Relaxed point defects in Ti8GaC4 (I4/m)

Each is one defect in a periodic cell, named by the atoms that it adds and removes. Nearby atoms may have rearranged, and its site needn't be the most stable one. Unless it was free, the lattice is the bulk crystal's, which may come from another functional.

One interstitial O atom (C20Ga5OTi40), relaxed in PBEsol with the lattice free:
66
Lattice="-0.0886 10.2539 0 -5.321 -5.0831 -7.6951 -5.3211 -5.0832 7.6949" pbc="T T T"
Ga -5.322 -5.084 -7.682
Ga -5.322 -5.084 -4.628
C -6.985 -1.775 -4.597
Ti -4.902 -1.75 -4.628
Ti -5.83 1.836 -4.628
C -3.746 1.86 -4.597
Ti -7.381 -6.493 -3.083
Ti -6.987 -3.224 -3.095
C -3.481 -1.598 -3.074
C -7.25 1.684 -3.074
Ti -3.745 3.31 -3.095
Ti -3.351 6.579 -3.083
Ti -6.838 -0.367 -3.012
Ti -3.894 0.453 -3.012
C -8.805 -6.667 -1.534
Ga -5.322 -5.084 -1.534
Ti -9.14 -4.626 -1.534
C -7.003 -1.893 -1.534
Ti -4.876 -1.872 -1.534
Ti -9.049 -1.795 -1.534
Ti -2.044 -1.432 -1.534
O -5.366 0.043 -1.534
Ti -8.688 1.518 -1.534
Ti -1.683 1.881 -1.534
Ti -5.856 1.958 -1.534
C -3.729 1.979 -1.534
Ti -1.592 4.712 -1.534
C -1.926 6.753 -1.534
Ti -6.838 -0.367 -0.056
Ti -3.894 0.453 -0.056
Ti -10.22 -6.804 0.015
Ti -7.381 -6.493 0.015
C -9.07 -3.212 0.006
Ti -6.987 -3.224 0.027
C -3.481 -1.598 0.006
C -7.251 1.684 0.006
Ti -3.745 3.31 0.027
C -1.661 3.298 0.006
Ti -3.351 6.579 0.015
Ti -0.512 6.89 0.015
Ti -9.07 -1.793 1.543
C -6.985 -1.775 1.529
Ti -2.06 -1.429 1.533
Ti -8.672 1.515 1.533
C -3.746 1.86 1.529
Ti -1.662 1.879 1.544
C -8.796 -6.667 1.55
Ga -5.322 -5.084 1.56
Ti -9.139 -4.622 1.552
Ti -4.902 -1.75 1.56
Ti -5.83 1.836 1.56
Ti -1.593 4.707 1.553
C -1.936 6.753 1.55
Ti -7.381 -6.512 3.094
Ti -6.983 -3.205 3.084
C -3.475 -1.584 3.077
Ti -6.914 -0.376 3.075
Ti -3.818 0.462 3.075
C -7.257 1.67 3.077
Ti -3.749 3.29 3.084
Ti -3.351 6.598 3.095
Ga -5.322 -5.084 4.615
C -6.983 -1.785 4.621
Ti -4.899 -1.721 4.612
Ti -5.833 1.807 4.612
C -3.749 1.871 4.621
